Relaxed surfaces of Sr2Si3O8 (P21)

Miller indices refer to the conventional cell with roughly a = 24.3 Å, b = 4.6 Å, c = 6.7 Å, beta = 92.8°. A slab's termination, or an adsorbate's site, needn't be the most stable one. Unless it was free, the lattice is the bulk crystal's, which may come from another functional.

A (100) slab (32 O, 12 Si and 8 Sr atoms), relaxed in r2SCAN with the first 32 atoms held:
52
Lattice="4.5354 0 0 0 6.6428 0 0 0 38.5063" pbc="T T F"
Si 2.778 5.29 12.283
O 1.138 5.484 12.528
O 3.153 3.849 12.847
O 0.886 1.48 12.944
O 3.406 6.489 13.263
Si 0.511 0.039 13.507
Sr 0.791 3.464 14.321
O 0.795 6.282 15.031
O 3.218 2.618 15.528
Sr 2.994 0.131 16.262
Si 2.896 3.109 17.017
O 1.328 3.658 16.954
O 3.594 4.561 17.438
O 1.042 6.228 17.948
Si 0.596 4.719 17.976
O 3.093 1.95 18.091
O 0.684 3.991 19.448
Sr 1.156 1.398 19.634
Si 0.892 4.398 21.024
O 1.728 5.806 20.986
O 3.682 0.916 21.074
O 3.99 4.847 21.666
Si 3.125 6.234 21.718
O 1.421 3.13 21.8
Sr 3.547 2.606 23.237
O 2.762 6.526 23.284
O 4.376 4.933 24.578
Si 3.384 6.233 24.77
O 1.75 3.103 24.916
O 4.017 0.914 25.338
Si 1.116 4.427 25.484
O 2.109 5.727 25.676
O 0.872 1.685 7.261
Sr 0.984 3.94 7.76
O 3.286 4.739 8.246
Si 0.657 1.146 8.721
O 3.596 0.767 9.009
O 1.314 6.269 9.002
Si 2.907 5.958 9.18
O 1.021 2.229 9.872
O 3.156 5.625 10.767
Sr 3.123 1.939 11.345
Sr 1.313 1.394 26.949
O 0.536 4.145 27
O 3.721 0.958 28.328
O 1.769 5.909 28.53
Si 0.87 4.567 28.555
O 1.387 3.244 29.29
O 4.012 4.996 29.293
Si 3.152 6.43 29.298
Sr 3.569 2.571 30.204
O 2.916 0.365 30.747

A (100) slab (32 O, 12 Si and 8 Sr atoms), relaxed in r2SCAN with the first 33 atoms held:
52
Lattice="4.5354 0 0 0 6.6428 0 0 0 39.366" pbc="T T F"
O 0.795 6.282 11.97
O 3.218 2.618 12.468
Sr 2.994 0.131 13.202
O 1.328 3.658 13.893
Si 2.896 3.109 13.956
O 3.594 4.561 14.378
Si 0.596 4.719 14.916
O 1.042 6.228 14.887
O 3.093 1.95 15.031
O 0.684 3.991 16.388
Sr 1.156 1.398 16.574
O 1.728 5.806 17.925
O 3.682 0.916 18.014
Si 0.892 4.398 17.964
O 3.99 4.847 18.605
O 1.421 3.13 18.74
Si 3.125 6.234 18.658
Sr 3.547 2.606 20.177
O 2.762 6.526 20.223
O 4.376 4.933 21.518
Si 3.384 6.233 21.71
O 1.75 3.103 21.856
O 4.017 0.914 22.278
Si 1.116 4.427 22.424
O 2.109 5.727 22.616
O 0.494 4.134 23.91
Sr 1.279 1.411 23.957
O 3.689 0.887 25.394
Si 0.857 4.426 25.475
O 1.723 5.813 25.528
O 1.414 3.101 26.12
O 3.996 4.853 26.208
Si 3.159 6.261 26.17
O 2.947 5.673 7.74
Sr 3.049 1.323 8.449
Si 2.743 4.979 9.137
O 3.158 3.476 9.515
O 0.804 1.124 9.645
O 1.15 5.077 9.643
O 3.394 6.092 10.264
Si 0.489 6.371 10.413
Sr 0.788 3.134 11.184
Sr 3.593 2.667 27.544
O 2.817 6.582 27.734
O 1.816 2.624 29.15
O 4.43 0.965 29.331
Si 3.368 6.402 29.271
O 3.845 4.941 29.674
Si 1.199 1.538 30.17
O 2.124 0.146 30.273
Sr 1.474 4.362 30.789
O 0.858 2.207 31.552

A (10-1) slab (64 O, 24 Si and 16 Sr atoms), relaxed in r2SCAN with the first 40 atoms held:
104
Lattice="4.5354 0 0 0 25.0371 0 0 0 29.5273" pbc="T T F"
Sr 0.791 9.542 11.996
O 0.95 13.667 12.124
Si 0.596 5.703 12.444
O 3.594 6.262 12.404
Si 3.384 23.779 12.477
O 3.153 10.9 12.686
O 1.728 2.531 12.865
O 3.689 19.904 12.959
O 2.762 0.133 13.079
Si 3.125 1.724 13.127
O 0.825 16.029 13.323
O 4.017 22.943 13.649
Sr 1.279 21.197 13.778
O 1.042 5.41 13.924
Si 2.778 11.144 14.214
Sr 3.423 17.419 14.191
O 1.138 10.863 14.351
O 3.682 2.072 14.559
O 0.795 8.248 14.598
Sr 0.726 13.854 14.711
Sr 2.994 6.941 14.816
O 3.062 12.547 14.929
O 1.414 18.723 14.968
O 3.406 9.932 15.176
Sr 1.156 3.375 15.337
Si 0.511 9.651 15.313
O 3.31 15.385 15.603
Sr 3.547 24.636 15.75
O 1.75 22.889 15.878
O 3.093 4.766 16.204
Si 0.857 19.071 16.4
O 0.494 20.662 16.448
O 1.421 0.891 16.568
O 3.996 18.264 16.662
O 0.886 9.895 16.841
O 1.326 14.533 17.123
Si 2.864 15.092 17.083
Si 1.116 22.053 17.051
O 3.218 7.128 17.403
Sr 3.059 11.253 17.531
Sr 3.499 18.772 8.058
O 0.743 9.443 8.336
Sr 2.965 8.455 8.525
O 1.312 19.734 8.527
O 3.43 11.38 8.607
Si 0.302 10.823 8.983
O 3.278 16.817 9.076
O 1.782 24.44 9.463
Sr 3.536 1.011 9.631
O 3.02 6.404 9.637
O 0.717 22.034 9.819
Si 0.879 20.435 9.902
O 1.426 2.194 10.127
O 3.908 19.84 10.188
O 0.975 11.356 10.296
Si 1.173 23.442 10.508
Si 2.855 16.473 10.555
O 1.321 15.985 10.652
O 3.193 8.609 10.989
Sr 3.05 12.681 11.041
Si 2.87 7.01 11.087
O 4.369 24.145 11.204
O 1.66 20.037 11.277
O 0.685 4.433 11.433
O 3.598 15.247 11.364
Si 0.917 2.845 11.472
O 3.05 17.775 11.573
Si 3.141 19.399 11.578
O 1.33 6.98 11.702
O 4.009 2.082 11.802
O 2.109 22.989 11.792
Si 0.633 15.235 11.943
Si 2.901 5.56 17.584
O 1.741 18.713 17.726
O 4.377 22.843 17.735
O 3.598 13.815 17.826
Si 0.873 1.396 17.949
O 0.783 3.02 17.954
O 2.953 16.362 18.095
Si 3.185 17.95 18.055
O 3.927 0.758 18.25
O 1.331 5.548 18.163
O 2.101 21.687 18.323
Si 0.603 13.785 18.44
Sr 0.782 8.114 18.487
O 0.925 12.186 18.538
O 3.589 4.81 18.875
Si 0.588 4.322 18.972
Si 3.441 22.39 19.02
O 3.243 9.439 19.232
O 1.64 0.955 19.34
O 3.693 18.601 19.4
Si 3.146 0.36 19.625
O 2.985 23.798 19.708
O 0.753 14.391 19.891
Sr 1.268 19.784 19.897
O 4.05 21.392 20.064
O 1.011 3.978 20.451
Si 2.57 9.972 20.545
O 1.162 9.415 20.92
O 3.58 1.061 21
Sr 0.697 12.34 21.002
O 3.011 11.352 21.191
Sr 1.232 2.023 21.47

A (001) slab (64 O, 24 Si and 16 Sr atoms), relaxed in r2SCAN with the first 46 atoms held:
104
Lattice="4.5354 0 0 0 24.4985 0 0 0 29.5378" pbc="T T F"
O 1.042 7.573 11.964
O 3.406 12.265 11.974
O 1.723 21.424 12.12
Si 3.125 3.808 12.172
Si 0.511 12.031 12.18
Si 3.384 0.761 12.335
Sr 2.994 9.286 12.419
Si 2.864 17.747 12.445
O 2.762 2.261 12.548
O 1.326 17.218 12.632
Si 3.159 20.807 12.602
O 2.952 19.255 13.093
O 3.682 4.523 13.461
O 0.886 12.671 13.589
O 3.596 16.783 13.559
O 4.017 0.265 13.687
O 3.689 21.65 13.827
Sr 1.156 5.986 13.865
Sr 3.059 14.164 13.894
Si 0.628 16.875 14.105
O 3.093 7.557 14.333
Sr 1.279 23.113 14.274
O 0.95 15.415 14.674
O 3.218 10.152 14.864
O 0.825 18.01 15.205
Sr 3.547 2.453 15.264
Si 2.896 8.692 15.433
Sr 0.791 11.403 15.644
O 1.421 3.917 15.711
Sr 3.423 19.581 15.673
O 1.75 0.803 15.85
O 3.153 12.896 15.949
O 1.328 8.784 15.979
O 1.414 21.044 16.077
O 0.684 6.311 16.445
Si 0.892 4.759 16.936
O 3.594 8.349 16.906
O 0.494 23.306 16.99
Si 0.596 7.82 17.093
Sr 0.726 16.281 17.119
Si 1.116 0.307 17.203
O 3.99 4.143 17.418
Si 2.778 13.535 17.358
Si 0.857 21.758 17.366
O 1.138 13.301 17.564
O 3.31 17.993 17.574
O 3.504 9.309 7.843
Sr 3.528 2.231 8.971
Sr 0.41 10.995 9.02
O 1.808 0.574 9.243
O 1.425 3.438 9.186
Si 2.84 8.995 9.23
O 1.301 8.427 9.314
O 3.445 13.268 9.339
Sr 3.505 19.356 9.346
O 1.339 20.34 9.578
O 0.697 5.946 9.819
O 2.8 10.394 10.055
O 0.662 22.89 10.222
Si 0.922 4.45 10.297
O 3.56 7.892 10.272
Si 0.591 7.47 10.431
Si 1.171 24.433 10.518
Si 0.902 21.393 10.721
O 4.011 3.787 10.808
Si 2.78 13.209 10.768
O 1.153 12.883 10.874
Sr 0.485 15.414 10.86
O 3.351 17.671 10.916
O 4.373 0.785 11.012
O 3.973 20.781 11.179
O 2.806 14.741 11.419
O 1.727 4.501 11.731
O 2.113 24.308 11.873
O 0.742 10.474 12.068
O 3.009 15.093 17.47
O 4.381 1.259 17.665
O 3.995 21.065 17.807
O 0.538 10.825 18.119
O 1.706 4.785 18.359
O 2.105 0.283 18.526
O 1.083 7.896 18.622
Sr 2.753 10.153 18.678
O 3.421 12.684 18.664
O 1.743 21.78 18.73
Si 3.17 4.174 18.817
Si 0.512 12.358 18.769
Si 3.439 1.134 19.019
Si 2.858 18.096 19.107
Si 3.189 21.117 19.241
O 2.93 2.677 19.316
O 1.292 17.675 19.266
O 0.532 15.173 19.482
O 2.964 19.621 19.719
O 3.607 5.227 19.96
Sr 1.237 6.211 20.192
O 1.178 12.299 20.198
O 3.569 17.14 20.224
O 4.076 0.494 20.295
Si 0.573 16.571 20.308
O 3.693 22.129 20.352
Sr 2.677 14.572 20.518
Sr 1.261 23.335 20.567
O 1.236 16.258 21.695
